Relaxed surfaces of Li2SnSi15Y14 (Pmm2)

Miller indices refer to the conventional cell with roughly a = 4.3 Å, b = 3.8 Å, c = 42.3 Å. A slab's termination, or an adsorbate's site, needn't be the most stable one. Unless it was free, the lattice is the bulk crystal's, which may come from another functional.

A (110) slab (8 Li, 60 Si, 4 Sn and 56 Y atoms), relaxed in r2SCAN with the first 64 atoms held:
128
Lattice="5.7501 0 0 0 42.2455 0 0 0 25.3014" pbc="T T F"
Si 4.471 3.393 10.508
Y 1.596 4.077 10.508
Y 4.471 6.395 10.508
Si 1.596 7.084 10.508
Si 4.471 13.964 10.508
Y 1.596 14.652 10.508
Y 4.471 17.002 10.508
Si 1.596 17.618 10.508
Si 4.471 24.272 10.508
Y 1.596 24.956 10.508
Y 4.471 27.274 10.508
Si 1.596 27.964 10.508
Si 4.471 34.841 10.508
Y 1.596 35.537 10.508
Y 4.471 37.886 10.508
Si 1.596 38.431 10.508
Y 0.317 1.121 11.936
Si 3.192 1.82 11.936
Si 0.317 8.676 11.936
Y 3.192 9.365 11.936
Y 0.317 11.684 11.936
Si 3.192 12.371 11.936
Si 0.317 19.107 11.936
Li 3.192 19.762 11.936
Y 0.317 21.985 11.936
Si 3.192 22.705 11.936
Si 0.317 29.556 11.936
Y 3.192 30.245 11.936
Y 0.317 32.566 11.936
Si 3.192 33.249 11.936
Sn 0.317 40.305 11.936
Li 3.192 41.039 11.936
Si 1.913 3.393 13.365
Y 4.788 4.077 13.365
Y 1.913 6.395 13.365
Si 4.788 7.084 13.365
Si 1.913 13.964 13.365
Y 4.788 14.652 13.365
Y 1.913 17.002 13.365
Si 4.788 17.618 13.365
Si 1.913 24.272 13.365
Y 4.788 24.956 13.365
Y 1.913 27.274 13.365
Si 4.788 27.964 13.365
Si 1.913 34.841 13.365
Y 4.788 35.537 13.365
Y 1.913 37.886 13.365
Si 4.788 38.431 13.365
Y 3.509 1.121 14.794
Si 0.634 1.82 14.794
Si 3.509 8.676 14.794
Y 0.634 9.365 14.794
Y 3.509 11.684 14.794
Si 0.634 12.371 14.794
Si 3.509 19.107 14.794
Li 0.634 19.762 14.794
Y 3.509 21.985 14.794
Si 0.634 22.705 14.794
Si 3.509 29.556 14.794
Y 0.634 30.245 14.794
Y 3.509 32.566 14.794
Si 0.634 33.249 14.794
Sn 3.509 40.305 14.794
Li 0.634 41.039 14.794
Si 4.216 38.276 7.575
Si 1.416 3.343 7.678
Y 4.256 4.082 7.72
Y 1.384 6.349 7.717
Si 4.291 7.089 7.668
Si 1.391 13.909 7.675
Y 4.221 14.624 7.693
Y 1.283 16.941 7.69
Si 4.155 17.501 7.675
Si 1.407 24.228 7.673
Y 4.251 24.969 7.721
Y 1.378 27.228 7.717
Si 4.286 27.971 7.667
Si 1.404 34.745 7.678
Y 4.24 35.47 7.674
Y 1.318 37.777 7.67
Sn 2.869 40.219 8.791
Si 0.002 1.866 9.014
Si 2.874 8.618 8.965
Si 5.736 12.41 8.979
Si 2.842 19.048 8.957
Si 5.748 22.754 9.017
Si 2.872 29.494 8.968
Si 5.742 33.277 8.992
Li 5.714 40.914 9.029
Y 2.885 1.101 9.135
Y 5.739 9.358 9.101
Y 2.851 11.677 9.11
Y 2.88 21.978 9.119
Y 5.739 30.232 9.103
Y 2.858 32.549 9.119
Li 5.679 19.754 9.177
Y 2.233 4.081 16.182
Y 5.113 6.395 16.191
Y 2.216 14.646 16.193
Y 5.087 17.031 16.232
Si 2.203 17.708 16.241
Y 2.244 24.957 16.185
Y 5.12 27.273 16.19
Y 2.206 35.543 16.19
Y 5.025 37.902 16.24
Si 5.099 3.337 16.309
Si 2.228 7.135 16.333
Si 5.101 13.914 16.334
Si 5.112 24.211 16.306
Si 2.233 28.014 16.334
Si 5.092 34.799 16.335
Si 2.144 38.556 16.344
Si 0.796 19.148 17.479
Li 3.711 19.861 17.453
Y 0.853 1.142 17.608
Si 3.671 1.872 17.612
Si 0.811 8.662 17.628
Y 3.718 9.395 17.588
Y 0.844 11.659 17.584
Si 3.687 12.405 17.631
Y 0.878 21.992 17.619
Si 3.688 22.761 17.609
Si 0.813 29.541 17.627
Y 3.719 30.278 17.588
Y 0.84 32.545 17.583
Si 3.682 33.286 17.629
Sn 0.589 40.295 17.643
Li 3.554 41.071 17.598

A (104) slab (6 Li, 45 Si, 3 Sn and 42 Y atoms), relaxed in r2SCAN with the first 32 atoms held:
96
Lattice="3.8353 0 0 0 45.5889 0 0 0 26.2052" pbc="T T F"
Y 0 7.022 11.627
Y 0 12.731 11.623
Y 0 18.437 11.62
Li 0 1.118 11.711
Li 0 24.055 11.653
Y 0 29.596 11.717
Y 0 35.3 11.714
Y 0 41.006 11.711
Si 0 4.34 12.715
Si 0 9.947 12.752
Si 0 15.65 12.751
Si 0 21.328 12.759
Si 0 26.847 12.832
Si 0 32.515 12.844
Si 0 38.22 12.842
Si 0 43.902 12.848
Si 1.918 14.175 13.349
Si 1.918 19.876 13.348
Sn 1.918 2.603 13.42
Si 1.918 8.472 13.351
Si 1.918 25.468 13.391
Si 1.918 31.038 13.443
Si 1.918 36.744 13.44
Si 1.918 42.445 13.439
Y 1.918 5.65 14.495
Y 1.918 11.385 14.481
Y 1.918 17.094 14.477
Y 1.918 22.801 14.473
Y 1.918 28.223 14.585
Y 1.918 33.956 14.571
Y 1.918 39.663 14.568
Y 1.918 45.356 14.57
Y 0 5.494 7.795
Y 0 11.134 7.837
Y 0 16.839 7.849
Y 0 28.083 7.875
Y 0 33.703 7.928
Y 0 39.402 7.94
Li 0 44.879 7.999
Li 0 22.485 8.059
Si 0 2.695 8.665
Si 0 8.253 8.699
Si 0 13.957 8.69
Si 0 19.672 8.781
Si 0 25.216 8.801
Si 0 30.829 8.793
Si 0 36.525 8.783
Si 0 42.226 8.866
Sn 1.918 1.043 9.25
Si 1.918 23.904 9.341
Si 1.918 6.859 9.416
Si 1.918 12.571 9.406
Si 1.918 18.292 9.413
Si 1.918 29.435 9.513
Si 1.918 35.137 9.496
Si 1.918 40.853 9.509
Y 1.918 4.025 10.505
Y 1.918 9.804 10.513
Y 1.918 15.522 10.506
Y 1.918 21.204 10.527
Y 1.918 26.636 10.609
Y 1.918 32.376 10.606
Y 1.918 38.088 10.6
Y 1.918 43.775 10.614
Y 0 8.641 15.575
Y 0 14.321 15.586
Y 0 20.016 15.587
Li 0 25.668 15.572
Li 0 2.915 15.708
Y 0 31.197 15.676
Y 0 36.882 15.679
Y 0 42.578 15.675
Si 0 6.014 16.704
Si 0 11.584 16.693
Si 0 17.257 16.695
Si 0 22.91 16.681
Si 0 28.496 16.792
Si 0 34.135 16.791
Si 0 39.818 16.785
Si 0 45.463 16.763
Si 1.918 10.206 17.415
Si 1.918 15.88 17.41
Si 1.918 21.545 17.415
Si 1.918 27.147 17.486
Si 1.918 32.758 17.509
Si 1.918 38.441 17.502
Si 1.918 44.102 17.508
Sn 1.918 4.356 17.739
Y 1.918 1.318 18.237
Y 1.918 24.357 18.188
Y 1.918 7.388 18.275
Y 1.918 13.014 18.267
Y 1.918 18.697 18.263
Y 1.918 29.901 18.362
Y 1.918 35.574 18.358
Y 1.918 41.254 18.355

A (110) slab (8 Li, 60 Si, 4 Sn and 56 Y atoms), relaxed in r2SCAN with the first 64 atoms held:
128
Lattice="5.7501 0 0 0 42.2455 0 0 0 28.159" pbc="T T F"
Si 1.913 3.393 11.936
Y 4.788 4.077 11.936
Y 1.913 6.395 11.936
Si 4.788 7.084 11.936
Si 1.913 13.964 11.936
Y 4.788 14.652 11.936
Y 1.913 17.002 11.936
Si 4.788 17.618 11.936
Si 1.913 24.272 11.936
Y 4.788 24.956 11.936
Y 1.913 27.274 11.936
Si 4.788 27.964 11.936
Si 1.913 34.841 11.936
Y 4.788 35.537 11.936
Y 1.913 37.886 11.936
Si 4.788 38.431 11.936
Y 3.509 1.121 13.365
Si 0.634 1.82 13.365
Si 3.509 8.676 13.365
Y 0.634 9.365 13.365
Y 3.509 11.684 13.365
Si 0.634 12.371 13.365
Si 3.509 19.107 13.365
Li 0.634 19.762 13.365
Y 3.509 21.985 13.365
Si 0.634 22.705 13.365
Si 3.509 29.556 13.365
Y 0.634 30.245 13.365
Y 3.509 32.566 13.365
Si 0.634 33.249 13.365
Sn 3.509 40.305 13.365
Li 0.634 41.039 13.365
Si 5.105 3.393 14.794
Y 2.23 4.077 14.794
Y 5.105 6.395 14.794
Si 2.23 7.084 14.794
Si 5.105 13.964 14.794
Y 2.23 14.652 14.794
Y 5.105 17.002 14.794
Si 2.23 17.618 14.794
Si 5.105 24.272 14.794
Y 2.23 24.956 14.794
Y 5.105 27.274 14.794
Si 2.23 27.964 14.794
Si 5.105 34.841 14.794
Y 2.23 35.537 14.794
Y 5.105 37.886 14.794
Si 2.23 38.431 14.794
Y 0.951 1.121 16.223
Si 3.826 1.82 16.223
Si 0.951 8.676 16.223
Y 3.826 9.365 16.223
Y 0.951 11.684 16.223
Si 3.826 12.371 16.223
Si 0.951 19.107 16.223
Li 3.826 19.762 16.223
Y 0.951 21.985 16.223
Si 3.826 22.705 16.223
Si 0.951 29.556 16.223
Y 3.826 30.245 16.223
Y 0.951 32.566 16.223
Si 3.826 33.249 16.223
Sn 0.951 40.305 16.223
Li 3.826 41.039 16.223
Y 3.005 1.144 7.749
Si 0.181 1.885 7.715
Sn 3.295 40.266 7.707
Li 0.314 41.094 7.652
Si 1.717 38.487 8.949
Si 4.508 3.372 9.002
Y 1.63 4.121 9.135
Y 4.576 6.437 9.132
Si 1.731 7.158 9.096
Si 4.626 34.764 9.099
Y 1.734 35.494 9.129
Y 4.572 37.812 9.063
Si 0.326 8.665 10.407
Si 3.217 33.265 10.408
Sn 0.283 40.263 10.413
Y 0.327 1.109 10.527
Si 3.218 1.882 10.547
Si 3.295 12.455 10.537
Si 0.434 29.48 10.54
Y 3.203 9.407 10.557
Y 0.409 11.718 10.563
Y 0.393 21.982 10.562
Si 3.309 22.785 10.57
Y 3.3 30.209 10.556
Y 0.334 32.526 10.554
Li 3.115 41.044 10.559
Si 0.428 19.124 10.712
Li 3.299 19.845 10.72
Si 2.441 3.304 17.628
Y 5.332 4.041 17.597
Y 2.54 6.348 17.6
Si 2.534 13.93 17.622
Y 5.433 14.648 17.623
Y 2.55 16.987 17.641
Si 5.412 17.647 17.644
Si 2.535 24.272 17.616
Y 5.43 24.987 17.617
Y 2.553 27.262 17.624
Si 5.409 27.989 17.619
Y 5.417 35.559 17.628
Y 2.514 37.917 17.621
Si 5.386 38.44 17.681
Si 5.416 7.088 17.755
Si 2.548 34.805 17.751
Y 1.173 9.319 19.027
Y 4.143 11.632 19.028
Li 1.335 19.745 18.98
Y 4.134 21.991 19.037
Y 1.252 30.275 19.04
Y 4.056 32.582 19.024
Si 4.017 8.599 19.063
Si 1.265 22.772 19.131
Si 1.156 33.302 19.07
Si 1.264 12.376 19.166
Si 4.163 19.048 19.213
Si 4.126 29.524 19.172
Y 2.788 14.593 20.439
Y 2.757 24.995 20.41
Y 5.627 27.259 20.414
Si 5.617 13.888 20.458
Y 5.727 16.915 20.452
Si 2.857 17.474 20.473
Si 5.602 24.258 20.456
Si 2.718 27.992 20.466

A (105) slab (6 Li, 45 Si, 3 Sn and 42 Y atoms), relaxed in r2SCAN with the first 42 atoms held:
96
Lattice="3.8353 0 0 0 47.366 0 0 0 28.6795" pbc="T T F"
Y 1.918 15.164 11.928
Si 1.918 0.792 12.01
Y 0 29.326 11.952
Y 1.918 9.478 12.41
Y 0 23.642 12.433
Si 0 37.993 12.361
Sn 1.918 42.315 12.571
Li 0 18.115 12.833
Si 0 32.329 12.831
Y 1.918 3.789 12.892
Si 1.918 36.59 13.072
Y 0 12.514 13.271
Si 0 26.645 13.312
Y 1.918 45.442 13.387
Si 1.918 30.91 13.551
Y 0 6.829 13.753
Si 0 20.996 13.774
Si 1.918 25.224 14.032
Y 1.918 39.585 13.955
Y 0 1.139 14.236
Si 0 15.49 14.164
Si 1.918 19.669 14.447
Y 1.918 33.913 14.43
Si 0 9.831 14.632
Li 0 42.63 14.813
Si 1.918 14.093 14.873
Y 1.918 28.226 14.912
Si 0 4.149 15.112
Y 0 36.949 15.292
Si 1.918 8.412 15.352
Y 1.918 22.514 15.406
Si 0 45.925 15.544
Y 1.918 17.102 15.749
Si 1.918 2.729 15.831
Y 0 31.264 15.773
Y 1.918 11.415 16.231
Si 0 39.93 16.182
Y 0 25.58 16.254
Sn 1.918 44.253 16.392
Y 1.918 5.727 16.713
Li 0 20.053 16.654
Si 0 34.267 16.652
Y 0 33.087 7.88
Y 0 27.403 8.311
Si 0 35.936 8.596
Y 0 21.806 8.731
Si 0 30.283 8.926
Li 0 16.247 9.373
Si 0 24.618 9.417
Si 1.918 34.629 9.361
Y 0 10.581 9.648
Si 1.918 28.962 9.755
Si 0 19.028 9.892
Y 0 4.901 10.11
Y 1.918 37.563 10.16
Si 0 13.48 10.334
Si 1.918 23.289 10.251
Si 1.918 17.764 10.538
Y 1.918 31.976 10.622
Y 0 46.598 10.586
Si 0 7.78 10.727
Si 1.918 12.159 11.088
Y 1.918 26.312 11.094
Si 0 2.105 11.189
Li 0 40.639 11.358
Y 0 34.981 11.53
Si 1.918 6.455 11.56
Y 1.918 20.594 11.577
Si 0 43.878 11.73
Si 1.918 38.607 16.991
Y 0 14.422 17.092
Si 0 28.607 17.105
Y 1.918 0.043 17.247
Si 1.918 32.954 17.47
Y 0 8.749 17.568
Si 0 22.974 17.584
Y 1.918 41.444 17.612
Si 0 17.4 17.942
Si 1.918 27.293 17.942
Y 0 3.113 18.03
Y 1.918 35.834 18.083
Si 0 11.768 18.426
Si 1.918 21.688 18.394
Li 0 44.989 18.543
Y 1.918 30.167 18.551
Si 1.918 16.1 18.787
Si 0 6.123 18.907
Y 1.918 24.51 19.03
Si 1.918 10.456 19.254
Y 1.918 18.963 19.333
Si 0 0.565 19.38
Si 1.918 4.812 19.737
Y 1.918 13.333 19.869
Y 1.918 7.682 20.356
Sn 1.918 46.333 20.48
Y 1.918 2.072 20.825

A (104) slab (6 Li, 45 Si, 3 Sn and 42 Y atoms), relaxed in r2SCAN with the first 40 atoms held:
96
Lattice="3.8353 0 0 0 45.5889 0 0 0 27.3005" pbc="T T F"
Y 0 7.022 11.627
Y 0 12.731 11.623
Y 0 18.437 11.62
Li 0 1.118 11.711
Li 0 24.055 11.653
Y 0 29.596 11.717
Y 0 35.3 11.714
Y 0 41.006 11.711
Si 0 4.34 12.715
Si 0 9.947 12.752
Si 0 15.65 12.751
Si 0 21.328 12.759
Si 0 26.847 12.832
Si 0 32.515 12.844
Si 0 38.22 12.842
Si 0 43.902 12.848
Si 1.918 14.175 13.349
Si 1.918 19.876 13.348
Sn 1.918 2.603 13.42
Si 1.918 8.472 13.351
Si 1.918 25.468 13.391
Si 1.918 31.038 13.443
Si 1.918 36.744 13.44
Si 1.918 42.445 13.439
Y 1.918 5.65 14.495
Y 1.918 11.385 14.481
Y 1.918 17.094 14.477
Y 1.918 22.801 14.473
Y 1.918 28.223 14.585
Y 1.918 33.956 14.571
Y 1.918 39.663 14.568
Y 1.918 45.356 14.57
Y 0 8.632 15.597
Y 0 14.342 15.593
Y 0 20.048 15.59
Li 0 25.666 15.623
Li 0 2.729 15.681
Y 0 31.207 15.687
Y 0 36.911 15.684
Y 0 42.617 15.681
Y 0 5.524 7.791
Y 0 11.145 7.835
Y 0 16.843 7.849
Y 0 28.078 7.873
Y 0 33.685 7.922
Y 0 39.374 7.953
Li 0 22.484 8.057
Si 0 8.271 8.695
Si 0 13.963 8.692
Si 0 2.732 8.764
Si 0 19.673 8.781
Si 0 25.215 8.799
Si 0 30.82 8.794
Si 0 36.501 8.784
Si 0 42.144 8.871
Sn 1.918 1.09 9.251
Si 1.918 23.903 9.339
Si 1.918 6.878 9.413
Si 1.918 12.577 9.407
Si 1.918 18.295 9.414
Si 1.918 29.427 9.513
Si 1.918 35.116 9.494
Si 1.918 40.789 9.539
Y 1.918 4.085 10.547
Y 1.918 9.811 10.514
Y 1.918 15.526 10.508
Y 1.918 21.206 10.527
Y 1.918 43.748 10.524
Y 1.918 26.632 10.61
Y 1.918 32.367 10.607
Y 1.918 38.048 10.61
Si 0 6.029 16.743
Si 0 11.591 16.691
Si 0 17.28 16.695
Si 0 22.932 16.685
Si 0 28.502 16.795
Si 0 34.153 16.789
Si 0 39.847 16.78
Si 0 45.507 16.77
Si 1.918 10.216 17.402
Si 1.918 15.899 17.416
Si 1.918 21.563 17.421
Sn 1.918 4.263 17.519
Si 1.918 27.155 17.494
Si 1.918 32.774 17.513
Si 1.918 38.466 17.506
Si 1.918 44.133 17.502
Y 1.918 24.366 18.209
Y 1.918 1.319 18.339
Y 1.918 13.029 18.259
Y 1.918 18.715 18.265
Y 1.918 7.396 18.379
Y 1.918 29.913 18.364
Y 1.918 35.593 18.358
Y 1.918 41.274 18.358
Li 0 4.73 19.493

A (106) slab (6 Li, 45 Si, 3 Sn and 42 Y atoms), relaxed in r2SCAN with the first 63 atoms held:
96
Lattice="3.8353 0 0 0 49.4514 0 0 0 31.0443" pbc="T T F"
Si 0 12.239 11.844
Si 0 36.762 11.967
Y 0 3.571 12.103
Y 0 28.089 12.229
Y 1.918 19.338 12.539
Si 0 6.633 12.747
Si 1.918 10.9 12.658
Si 1.918 35.418 12.784
Si 0 31.152 12.873
Y 0 47.388 13.024
Y 0 22.46 13.147
Y 1.918 13.968 13.299
Y 1.918 38.473 13.433
Si 1.918 5.274 13.574
Si 0 1.005 13.664
Si 1.918 29.792 13.701
Si 0 25.521 13.792
Li 0 16.98 13.974
Li 0 41.574 14.054
Y 1.918 8.336 14.219
Y 1.918 32.854 14.345
Si 0 44.916 14.528
Si 1.918 49.096 14.492
Si 1.918 24.16 14.62
Si 0 19.925 14.689
Y 0 11.43 14.843
Y 0 35.948 14.97
Y 1.918 2.702 15.139
Y 1.918 27.222 15.264
Si 0 14.466 15.503
Si 1.918 18.654 15.463
Sn 1.918 43.315 15.502
Si 0 38.989 15.627
Y 0 5.798 15.762
Y 0 30.316 15.889
Y 1.918 46.495 16.075
Y 1.918 21.565 16.199
Si 1.918 13.127 16.318
Si 0 8.86 16.407
Si 1.918 37.645 16.444
Si 0 33.379 16.533
Y 0 0.163 16.684
Y 0 24.686 16.807
Y 1.918 16.195 16.959
Y 1.918 40.7 17.093
Si 1.918 7.5 17.234
Si 0 3.232 17.324
Si 1.918 32.019 17.36
Si 0 27.748 17.452
Li 0 19.207 17.634
Li 0 43.801 17.713
Y 1.918 10.563 17.878
Y 1.918 35.081 18.005
Si 1.918 1.872 18.152
Si 0 47.143 18.188
Si 0 22.152 18.349
Si 1.918 26.387 18.28
Y 0 13.657 18.503
Y 1.918 4.929 18.799
Y 1.918 29.448 18.924
Si 1.918 20.881 19.123
Si 0 16.693 19.163
Sn 1.918 45.542 19.162
Y 0 31.528 7.884
Si 0 34.434 8.378
Y 0 25.888 8.749
Si 0 28.809 9.137
Si 1.918 33.185 9.233
Y 0 20.34 9.601
Y 1.918 36.157 9.832
Si 0 23.195 10.068
Si 1.918 27.556 10.065
Li 0 14.86 10.662
Y 1.918 30.63 10.698
Si 0 17.661 10.971
Si 1.918 21.932 11.003
Y 0 9.263 11.34
Y 0 33.687 11.376
Y 1.918 25.016 11.606
Si 1.918 16.45 11.711
Y 0 8.017 19.416
Y 1.918 23.761 19.683
Y 1.918 48.76 19.785
Si 0 11.102 20.033
Si 1.918 15.439 20.072
Y 0 2.44 20.312
Y 1.918 18.333 20.447
Si 0 5.508 20.951
Si 1.918 9.853 20.962
Li 0 46.446 21.293
Y 1.918 12.764 21.36
Si 0 0.022 21.866
Si 1.918 4.269 21.883
Y 1.918 7.174 22.275
Sn 1.918 47.98 23.096
Y 1.918 1.64 23.185

A (103) slab (6 Li, 45 Si, 3 Sn and 42 Y atoms), relaxed in r2SCAN with the first 44 atoms held:
96
Lattice="3.8353 0 0 0 44.1574 0 0 0 29.2199" pbc="T T F"
Y 1.918 2.924 11.853
Si 1.918 17.195 11.989
Si 0 24.185 12.102
Y 0 38.387 12.259
Y 1.918 8.637 12.354
Si 1.918 22.76 12.535
Si 0 29.828 12.624
Li 0 44.065 12.77
Y 1.918 14.323 12.863
Si 1.918 28.304 13.087
Si 0 35.51 13.134
Y 0 5.794 13.218
Y 1.918 20.007 13.372
Si 1.918 33.987 13.597
Y 0 11.481 13.727
Si 0 41.169 13.651
Y 1.918 25.397 13.972
Si 0 3.026 14.061
Si 1.918 39.665 14.109
Y 0 17.165 14.237
Y 1.918 31.109 14.473
Sn 1.918 1.233 14.606
Si 0 8.607 14.602
Li 0 22.757 14.775
Y 1.918 36.793 14.983
Si 1.918 7.084 15.065
Si 0 14.287 15.113
Y 0 28.27 15.337
Y 1.918 42.462 15.497
Si 1.918 12.764 15.576
Si 0 19.941 15.632
Y 0 33.951 15.847
Y 1.918 4.171 15.951
Si 1.918 18.442 16.088
Si 0 25.432 16.2
Y 0 39.634 16.357
Y 1.918 9.884 16.452
Si 1.918 24.007 16.634
Si 0 31.075 16.722
Li 0 1.154 16.869
Y 1.918 15.57 16.961
Si 1.918 29.551 17.186
Si 0 36.757 17.233
Y 0 7.041 17.317
Y 0 31.429 7.807
Y 0 37.095 8.366
Si 0 28.515 8.55
Si 0 34.155 8.926
Si 1.918 27.158 8.965
Y 0 4.626 9.252
Si 1.918 32.711 9.5
Si 0 39.77 9.532
Y 0 10.213 9.805
Y 1.918 24.317 9.942
Si 0 1.754 9.956
Si 1.918 38.359 10.074
Sn 1.918 0.072 10.296
Y 0 15.878 10.323
Si 0 7.274 10.404
Y 1.918 29.88 10.407
Si 0 12.941 10.912
Y 1.918 35.532 10.893
Si 1.918 5.819 10.999
Li 0 21.462 11.024
Y 0 27.033 11.28
Y 1.918 41.216 11.319
Si 1.918 11.493 11.503
Si 0 18.617 11.504
Y 0 32.701 11.736
Y 1.918 21.251 17.48
Si 0 42.414 17.7
Y 0 12.702 17.817
Si 1.918 35.32 17.783
Y 1.918 26.646 18.03
Si 0 4.345 18.225
Y 0 18.366 18.324
Si 1.918 40.977 18.306
Y 1.918 32.373 18.528
Si 0 9.877 18.672
Sn 1.918 2.515 18.842
Li 0 23.969 18.769
Y 1.918 38.056 18.905
Si 0 15.527 19.188
Si 1.918 8.446 19.258
Y 0 29.483 19.373
Y 1.918 43.664 19.387
Si 0 21.143 19.693
Si 1.918 14.088 19.774
Y 1.918 5.558 19.978
Si 1.918 19.712 20.273
Si 0 26.494 20.276
Y 1.918 11.165 20.363
Si 1.918 25.179 20.658
Li 0 2.815 20.842
Y 1.918 16.807 20.881
Y 1.918 22.374 21.408
